Relaxed structures: P63/mmc Ti3Al(10-10) on R-3m CuAlO2(01-12)

3 cells of Ti3Al(10-10) on 5 of CuAlO2(01-12), with [1-210] along [01-1-1]; the film is strained by +2.4% and +2.2% in the plane and −1.7% along its normal. The learned potential PET-MAD placed the film on the substrate, for up to three pairs of terminations. DFT then relaxed up to 6 Å on each side of the interface, with the rest of the substrate held and the rest of the film rigid, and the same atoms of each slab alone.

The interface (58 Al, 40 Cu, 80 O and 54 Ti atoms), relaxed in r2SCAN+rVV10:
232
Lattice="0 5.8806 0 -14.1716 0 0 0 0 46.08" pbc="T T F"
O -12.755 2.818 6.986
O -9.921 2.818 6.986
O -7.087 2.818 6.986
O -4.253 2.818 6.986
O -1.418 2.818 6.986
Cu -12.754 1.032 7.474
Cu -9.92 1.032 7.474
Cu -7.086 1.032 7.474
Cu -4.251 1.032 7.474
Cu -1.417 1.032 7.474
Al -11.338 3.791 7.55
Al -8.504 3.791 7.55
Al -5.669 3.791 7.55
Al -2.835 3.791 7.55
Al -0.001 3.791 7.55
O -12.755 5.087 7.895
O -9.921 5.087 7.895
O -7.087 5.087 7.895
O -4.252 5.087 7.895
O -1.418 5.087 7.895
O -11.338 3.541 9.384
O -8.504 3.541 9.384
O -5.67 3.541 9.384
O -2.835 3.541 9.384
O -0.001 3.541 9.384
Al -12.755 4.711 9.825
Al -9.921 4.711 9.825
Al -7.087 4.711 9.825
Al -4.253 4.711 9.825
Al -1.418 4.711 9.825
Cu -11.336 1.752 9.855
Cu -8.502 1.752 9.855
Cu -5.668 1.752 9.855
Cu -2.833 1.752 9.855
Cu 0.001 1.752 9.855
O -11.338 5.853 10.333
O -8.503 5.853 10.333
O -5.669 5.853 10.333
O -2.835 5.853 10.333
O 0 5.853 10.333
O -12.755 4.255 11.681
O -9.92 4.255 11.681
O -7.086 4.255 11.681
O -4.252 4.255 11.681
O -1.417 4.255 11.681
Cu -12.754 2.466 12.191
Cu -9.92 2.466 12.191
Cu -7.086 2.466 12.191
Cu -4.252 2.466 12.191
Cu -1.417 2.466 12.191
Al -11.337 5.406 12.191
Al -8.503 5.406 12.191
Al -5.669 5.406 12.191
Al -2.834 5.406 12.191
Al 0 5.406 12.191
O -12.754 0.677 12.709
O -9.92 0.677 12.709
O -7.086 0.677 12.709
O -4.252 0.677 12.709
O -1.417 0.677 12.709
O -11.337 4.937 14.03
O -8.503 4.937 14.03
O -5.669 4.937 14.03
O -2.834 4.937 14.03
O 0 4.937 14.03
Al -12.754 0.208 14.548
Al -9.92 0.208 14.548
Al -7.086 0.208 14.548
Al -4.252 0.208 14.548
Al -1.417 0.208 14.548
Cu -11.337 3.148 14.548
Cu -8.503 3.148 14.548
Cu -5.669 3.148 14.548
Cu -2.834 3.148 14.548
Cu 0 3.148 14.548
O -11.337 1.36 15.067
O -8.503 1.36 15.067
O -5.669 1.36 15.067
O -2.834 1.36 15.067
O 0 1.36 15.067
O -12.754 5.62 16.388
O -9.92 5.62 16.388
O -7.086 5.62 16.388
O -4.252 5.62 16.388
O -1.417 5.62 16.388
Al -11.337 0.891 16.906
Al -8.503 0.891 16.906
Al -5.669 0.891 16.906
Al -2.834 0.891 16.906
Al 0 0.891 16.906
Cu -12.754 3.832 16.906
Cu -9.92 3.832 16.906
Cu -7.086 3.832 16.906
Cu -4.252 3.832 16.906
Cu -1.417 3.832 16.906
O -12.754 2.043 17.424
O -9.92 2.043 17.424
O -7.086 2.043 17.424
O -4.252 2.043 17.424
O -1.417 2.043 17.424
O -11.337 0.422 18.745
O -8.503 0.422 18.745
O -5.669 0.422 18.745
O -2.834 0.422 18.745
O 0 0.422 18.745
Al -12.754 1.574 19.264
Al -9.92 1.574 19.264
Al -7.086 1.574 19.264
Al -4.252 1.574 19.264
Al -1.417 1.574 19.264
Cu -11.337 4.515 19.264
Cu -8.503 4.515 19.264
Cu -5.669 4.515 19.264
Cu -2.834 4.515 19.264
Cu 0 4.515 19.264
O -11.337 2.729 19.767
O -8.495 2.738 19.782
O -5.664 2.729 19.804
O -2.839 2.729 19.804
O -0.008 2.738 19.782
O -12.765 1.11 21.09
O -9.909 1.11 21.091
O -7.112 1.093 21.098
O -4.252 1.069 21.096
O -1.39 1.093 21.098
Al -11.337 2.248 21.592
Al -5.681 2.216 21.635
Al -2.822 2.216 21.635
Al -8.5 2.28 21.621
Al -0.003 2.28 21.621
Cu -4.252 5.148 21.644
Cu -12.779 5.203 21.577
Cu -9.895 5.203 21.577
Cu -7.103 5.183 21.639
Cu -1.4 5.183 21.639
O -12.748 3.434 22.121
O -9.927 3.434 22.121
O -7.063 3.407 22.219
O -1.44 3.407 22.218
O -4.252 3.365 22.267
O -5.752 1.646 23.387
O -2.752 1.645 23.387
O -11.337 1.779 23.355
O -14.118 1.778 23.484
O -8.556 1.778 23.485
Al -12.688 2.935 23.946
Al -9.987 2.935 23.947
Cu -14.117 5.857 23.921
Cu -8.557 5.857 23.921
Al -4.251 2.537 23.974
Al -7.091 2.811 24.08
Al -1.411 2.811 24.079
O -14.151 4.067 24.385
O -8.524 4.067 24.385
O -11.338 3.844 24.801
Cu -6.071 0.427 24.969
Cu -2.426 0.429 24.971
Cu -11.339 0.692 25.003
O -5.521 3.326 25.157
O -2.982 3.326 25.157
Ti -4.251 4.558 26.233
Ti -13.822 1.386 26.315
Ti -8.853 1.387 26.315
Ti -13.805 4.396 26.271
Ti -8.868 4.395 26.271
Ti -4.251 1.417 26.546
Ti -11.337 2.862 26.703
Ti -6.585 2.968 26.96
Ti -1.918 2.968 26.96
Al -11.337 5.849 27.169
Al -6.604 5.875 27.188
Al -1.898 5.874 27.189
Al -13.68 2.912 28.631
Al -8.994 2.912 28.632
Al -4.251 2.984 28.701
Ti -13.71 5.869 28.734
Ti -8.964 5.869 28.733
Ti -4.251 5.875 28.761
Ti -11.337 1.522 29.412
Ti -6.609 1.548 29.431
Ti -1.893 1.548 29.432
Ti -11.337 4.332 29.395
Ti -6.624 4.353 29.461
Ti -1.879 4.353 29.462
Ti -13.699 1.49 31.143
Ti -8.975 1.49 31.143
Ti -4.251 1.49 31.143
Ti -13.699 4.339 31.143
Ti -8.975 4.339 31.143
Ti -4.251 4.339 31.143
Al -11.337 2.914 31.916
Al -6.613 2.914 31.916
Al -1.889 2.914 31.916
Ti -11.337 5.856 31.904
Ti -6.613 5.856 31.904
Ti -1.889 5.856 31.904
Al -13.699 5.855 33.546
Al -8.975 5.855 33.546
Al -4.251 5.855 33.546
Ti -13.698 2.915 33.557
Ti -8.975 2.915 33.557
Ti -4.251 2.915 33.557
Ti -11.337 1.399 34.318
Ti -6.613 1.399 34.318
Ti -1.889 1.399 34.318
Ti -11.337 4.431 34.318
Ti -6.613 4.431 34.318
Ti -1.889 4.431 34.318
Ti -13.701 1.406 36.039
Ti -8.977 1.406 36.039
Ti -4.253 1.406 36.039
Ti -13.702 4.426 36.039
Ti -8.978 4.426 36.039
Ti -4.254 4.426 36.039
Ti -11.338 2.915 36.815
Ti -6.614 2.915 36.815
Ti -1.891 2.915 36.815
Al -11.34 5.857 36.757
Al -6.616 5.857 36.757
Al -1.892 5.857 36.757
Ti -13.699 5.857 38.396
Ti -8.975 5.857 38.396
Ti -4.251 5.857 38.396
Al -13.702 2.916 38.489
Al -8.978 2.916 38.489
Al -4.254 2.916 38.489
Ti -11.341 1.385 39.084
Ti -6.617 1.385 39.084
Ti -1.893 1.385 39.084
Ti -11.34 4.448 39.086
Ti -6.616 4.448 39.086
Ti -1.892 4.448 39.086

The strained slab of P63/mmc Ti3Al(10-10) alone (18 Al and 54 Ti atoms), relaxed in r2SCAN+rVV10:
72
Lattice="0 5.8806 0 -14.1716 0 0 0 0 25.92" pbc="T T F"
Ti -13.701 1.457 6.582
Ti -8.977 1.458 6.582
Ti -4.253 1.458 6.582
Ti -13.701 4.252 6.582
Ti -8.977 4.251 6.582
Ti -4.253 4.251 6.582
Al -11.339 5.795 7.182
Al -6.616 5.795 7.182
Al -1.892 5.795 7.182
Ti -11.34 2.855 7.316
Ti -6.616 2.854 7.316
Ti -1.892 2.854 7.316
Al -13.701 2.854 8.913
Al -8.977 2.854 8.914
Al -4.253 2.854 8.913
Ti -13.701 5.794 8.852
Ti -8.977 5.794 8.852
Ti -4.253 5.794 8.852
Ti -11.339 1.436 9.657
Ti -6.615 1.436 9.657
Ti -1.891 1.436 9.657
Ti -11.339 4.273 9.657
Ti -6.615 4.273 9.657
Ti -1.891 4.273 9.657
Ti -13.699 1.429 11.373
Ti -8.976 1.429 11.373
Ti -4.252 1.429 11.373
Ti -13.7 4.278 11.374
Ti -8.976 4.278 11.374
Ti -4.252 4.278 11.374
Al -11.338 2.853 12.146
Al -6.614 2.853 12.146
Al -1.89 2.853 12.146
Ti -11.338 5.794 12.134
Ti -6.614 5.794 12.134
Ti -1.89 5.794 12.134
Ti -13.699 2.854 13.788
Ti -8.975 2.854 13.788
Ti -4.252 2.854 13.788
Al -13.7 5.794 13.777
Al -8.976 5.794 13.777
Al -4.252 5.794 13.777
Ti -11.338 1.337 14.549
Ti -6.614 1.337 14.549
Ti -1.89 1.337 14.549
Ti -11.337 4.369 14.548
Ti -6.614 4.369 14.548
Ti -1.89 4.369 14.548
Ti -13.701 1.345 16.27
Ti -8.977 1.345 16.27
Ti -4.254 1.345 16.27
Ti -13.702 4.365 16.269
Ti -8.978 4.365 16.269
Ti -4.255 4.365 16.269
Ti -11.339 2.854 17.046
Ti -6.615 2.854 17.046
Ti -1.891 2.854 17.046
Al -11.341 5.795 16.988
Al -6.617 5.795 16.988
Al -1.893 5.795 16.988
Ti -13.7 5.796 18.627
Ti -8.976 5.796 18.627
Ti -4.252 5.796 18.627
Al -13.703 2.855 18.719
Al -8.979 2.855 18.719
Al -4.255 2.855 18.719
Ti -11.341 1.324 19.315
Ti -6.617 1.324 19.315
Ti -1.894 1.324 19.315
Ti -11.341 4.386 19.317
Ti -6.617 4.386 19.317
Ti -1.893 4.386 19.317

The interface (58 Al, 40 Cu, 80 O and 54 Ti atoms), relaxed in r2SCAN+rVV10:
232
Lattice="0 5.8806 0 -14.1716 0 0 0 0 46.08" pbc="T T F"
O -12.755 2.818 6.846
O -9.921 2.818 6.846
O -7.087 2.818 6.846
O -4.253 2.818 6.846
O -1.418 2.818 6.846
Cu -12.754 1.032 7.335
Cu -9.92 1.032 7.335
Cu -7.086 1.032 7.335
Cu -4.251 1.032 7.335
Cu -1.417 1.032 7.335
Al -11.338 3.791 7.411
Al -8.504 3.791 7.411
Al -5.669 3.791 7.411
Al -2.835 3.791 7.411
Al -0.001 3.791 7.411
O -12.755 5.087 7.756
O -9.921 5.087 7.756
O -7.087 5.087 7.756
O -4.252 5.087 7.756
O -1.418 5.087 7.756
O -11.338 3.541 9.244
O -8.504 3.541 9.244
O -5.67 3.541 9.244
O -2.835 3.541 9.244
O -0.001 3.541 9.244
Cu -11.336 1.752 9.716
Cu -8.502 1.752 9.716
Cu -5.668 1.752 9.716
Cu -2.833 1.752 9.716
Cu 0.001 1.752 9.716
Al -12.755 4.711 9.686
Al -9.921 4.711 9.686
Al -7.087 4.711 9.686
Al -4.253 4.711 9.686
Al -1.418 4.711 9.686
O -11.338 5.853 10.194
O -8.503 5.853 10.194
O -5.669 5.853 10.194
O -2.835 5.853 10.194
O 0 5.853 10.194
O -12.755 4.255 11.542
O -9.92 4.255 11.542
O -7.086 4.255 11.542
O -4.252 4.255 11.542
O -1.417 4.255 11.542
Cu -12.754 2.466 12.052
Cu -9.92 2.466 12.052
Cu -7.086 2.466 12.052
Cu -4.252 2.466 12.052
Cu -1.417 2.466 12.052
Al -11.337 5.406 12.052
Al -8.503 5.406 12.052
Al -5.669 5.406 12.052
Al -2.834 5.406 12.052
Al 0 5.406 12.052
O -12.754 0.677 12.57
O -9.92 0.677 12.57
O -7.086 0.677 12.57
O -4.252 0.677 12.57
O -1.417 0.677 12.57
O -11.337 4.937 13.891
O -8.503 4.937 13.891
O -5.669 4.937 13.891
O -2.834 4.937 13.891
O 0 4.937 13.891
Al -12.754 0.208 14.409
Al -9.92 0.208 14.409
Al -7.086 0.208 14.409
Al -4.252 0.208 14.409
Al -1.417 0.208 14.409
Cu -11.337 3.148 14.409
Cu -8.503 3.148 14.409
Cu -5.669 3.148 14.409
Cu -2.834 3.148 14.409
Cu 0 3.148 14.409
O -11.337 1.36 14.927
O -8.503 1.36 14.927
O -5.669 1.36 14.927
O -2.834 1.36 14.927
O 0 1.36 14.927
O -12.754 5.62 16.249
O -9.92 5.62 16.249
O -7.086 5.62 16.249
O -4.252 5.62 16.249
O -1.417 5.62 16.249
Al -11.337 0.891 16.767
Al -8.503 0.891 16.767
Al -5.669 0.891 16.767
Al -2.834 0.891 16.767
Al 0 0.891 16.767
Cu -12.754 3.832 16.767
Cu -9.92 3.832 16.767
Cu -7.086 3.832 16.767
Cu -4.252 3.832 16.767
Cu -1.417 3.832 16.767
O -12.754 2.043 17.285
O -9.92 2.043 17.285
O -7.086 2.043 17.285
O -4.252 2.043 17.285
O -1.417 2.043 17.285
O -11.337 0.422 18.606
O -8.503 0.422 18.606
O -5.669 0.422 18.606
O -2.834 0.422 18.606
O 0 0.422 18.606
Al -12.754 1.574 19.124
Al -9.92 1.574 19.124
Al -7.086 1.574 19.124
Al -4.252 1.574 19.124
Al -1.417 1.574 19.124
Cu -11.337 4.515 19.124
Cu -8.503 4.515 19.124
Cu -5.669 4.515 19.124
Cu -2.834 4.515 19.124
Cu 0 4.515 19.124
O -2.833 2.732 19.643
O 0.001 2.736 19.649
O -11.336 2.727 19.655
O -8.505 2.726 19.651
O -5.669 2.733 19.651
O -12.772 1.102 20.962
O -9.923 1.07 20.956
O -7.073 1.096 20.954
O -4.25 1.107 20.958
O -1.413 1.116 20.965
Cu -9.92 5.146 21.438
Cu -7.084 5.184 21.437
Cu -4.254 5.195 21.431
Al -11.345 2.209 21.491
Al -8.497 2.212 21.479
Al -5.663 2.248 21.49
Al -2.835 2.25 21.48
Al -0.004 2.27 21.487
Cu -12.767 5.194 21.457
Cu -1.405 5.21 21.461
O -12.733 3.43 22.032
O -9.919 3.377 22.049
O -7.106 3.426 22.025
O -4.237 3.44 22.022
O -1.435 3.448 22.027
O -11.379 1.693 23.299
O -8.465 1.692 23.271
O -5.656 1.774 23.298
O -2.833 1.78 23.282
O -0.017 1.801 23.305
Al -9.913 2.705 23.794
Al -12.732 2.928 23.836
Al -7.082 2.907 23.818
Al -4.226 2.9 23.827
Al -1.453 2.915 23.837
Cu -0.036 0.058 24.116
O -5.646 3.974 24.41
O -0.011 4.027 24.37
Cu -5.826 0.16 24.469
O -11.231 3.697 24.715
O -8.547 3.629 24.772
O -2.837 3.693 24.88
Cu -8.197 0.629 24.953
Cu -2.788 0.711 24.975
Cu -11.859 0.735 25.059
Ti -9.915 4.404 25.994
Ti -5.325 4.2 26.323
Ti -0.215 4.152 26.304
Al -0.379 1.196 26.366
Al -9.912 1.127 26.546
Al -5.076 1.202 26.465
Ti -2.738 2.607 26.798
Ti -12.198 2.703 26.998
Ti -7.552 2.718 26.999
Ti -2.749 5.462 27.105
Ti -7.444 5.702 27.16
Ti -12.26 5.654 27.261
Ti -9.876 2.743 28.741
Ti -0.412 2.72 28.745
Ti -5.142 2.719 28.758
Ti -9.862 5.618 28.831
Ti -0.424 5.729 28.835
Ti -5.131 5.71 28.853
Al -7.526 1.281 29.529
Al -2.776 1.276 29.462
Ti -7.487 4.188 29.544
Ti -2.772 4.218 29.544
Al -12.206 1.288 29.552
Ti -12.248 4.212 29.579
Ti -9.864 1.26 31.2
Ti -5.14 1.26 31.2
Ti -0.416 1.26 31.2
Al -9.864 4.2 31.189
Al -5.14 4.2 31.189
Al -0.416 4.2 31.189
Ti -12.226 2.775 31.961
Ti -7.502 2.775 31.961
Ti -2.778 2.775 31.961
Ti -12.226 5.624 31.961
Ti -7.502 5.624 31.961
Ti -2.778 5.624 31.961
Ti -9.864 2.775 33.675
Ti -5.14 2.775 33.675
Ti -0.416 2.775 33.675
Ti -9.864 5.624 33.675
Ti -5.14 5.624 33.675
Ti -0.416 5.624 33.675
Ti -12.226 1.26 34.436
Ti -7.502 1.26 34.436
Ti -2.778 1.26 34.436
Al -12.226 4.2 34.448
Al -7.502 4.2 34.448
Al -2.778 4.2 34.448
Al -9.866 1.263 36.062
Al -5.142 1.263 36.062
Al -0.418 1.263 36.062
Ti -9.865 4.204 36.119
Ti -5.141 4.204 36.119
Ti -0.418 4.204 36.119
Ti -12.226 2.7 36.853
Ti -7.503 2.7 36.853
Ti -2.779 2.7 36.853
Ti -12.225 5.701 36.854
Ti -7.501 5.701 36.854
Ti -2.777 5.701 36.854
Ti -9.866 2.667 38.516
Ti -5.142 2.667 38.516
Ti -0.418 2.667 38.516
Ti -9.865 5.731 38.513
Ti -5.141 5.731 38.513
Ti -0.417 5.731 38.513
Ti -12.233 4.203 39.191
Ti -7.509 4.203 39.191
Ti -2.785 4.203 39.191
Al -12.232 1.262 39.296
Al -7.508 1.262 39.296
Al -2.784 1.262 39.296

The strained slab of P63/mmc Ti3Al(10-10) alone (18 Al and 54 Ti atoms), relaxed in r2SCAN+rVV10:
72
Lattice="0 5.8806 0 -14.1716 0 0 0 0 26.88" pbc="T T F"
Al -9.856 1.406 6.943
Al -5.132 1.406 6.943
Al -0.408 1.406 6.943
Ti -9.856 4.347 6.95
Ti -5.132 4.345 6.95
Ti -0.409 4.346 6.95
Ti -12.217 2.86 7.731
Ti -7.493 2.86 7.731
Ti -2.77 2.86 7.731
Ti -12.217 5.832 7.731
Ti -7.494 5.832 7.732
Ti -2.77 5.832 7.732
Ti -9.855 2.842 9.404
Ti -5.131 2.842 9.404
Ti -0.407 2.842 9.404
Ti -9.855 5.852 9.405
Ti -5.131 5.852 9.404
Ti -0.407 5.852 9.404
Al -12.217 1.407 10.155
Al -7.493 1.406 10.155
Al -2.769 1.406 10.155
Ti -12.217 4.347 10.171
Ti -7.493 4.347 10.171
Ti -2.769 4.347 10.171
Ti -9.855 1.407 11.822
Ti -5.131 1.407 11.822
Ti -0.407 1.407 11.822
Al -9.855 4.347 11.81
Al -5.131 4.347 11.81
Al -0.407 4.347 11.81
Ti -12.217 2.922 12.582
Ti -7.493 2.922 12.582
Ti -2.769 2.922 12.582
Ti -12.217 5.771 12.583
Ti -7.493 5.771 12.583
Ti -2.769 5.771 12.583
Ti -9.855 2.922 14.296
Ti -5.131 2.922 14.296
Ti -0.407 2.922 14.296
Ti -9.855 5.771 14.296
Ti -5.132 5.771 14.296
Ti -0.408 5.771 14.296
Ti -12.217 1.407 15.057
Ti -7.493 1.407 15.057
Ti -2.769 1.407 15.057
Al -12.217 4.347 15.069
Al -7.493 4.347 15.069
Al -2.769 4.347 15.069
Al -9.857 1.409 16.683
Al -5.133 1.409 16.683
Al -0.409 1.409 16.683
Ti -9.857 4.351 16.74
Ti -5.133 4.351 16.74
Ti -0.409 4.351 16.74
Ti -12.218 2.846 17.475
Ti -7.494 2.846 17.475
Ti -2.77 2.846 17.475
Ti -12.216 5.848 17.476
Ti -7.493 5.848 17.476
Ti -2.769 5.848 17.476
Ti -9.857 2.814 19.137
Ti -5.134 2.814 19.137
Ti -0.41 2.814 19.137
Ti -9.856 5.878 19.135
Ti -5.132 5.878 19.135
Ti -0.408 5.878 19.135
Ti -12.224 4.35 19.813
Ti -7.501 4.35 19.813
Ti -2.777 4.35 19.813
Al -12.223 1.409 19.917
Al -7.499 1.409 19.917
Al -2.776 1.409 19.917
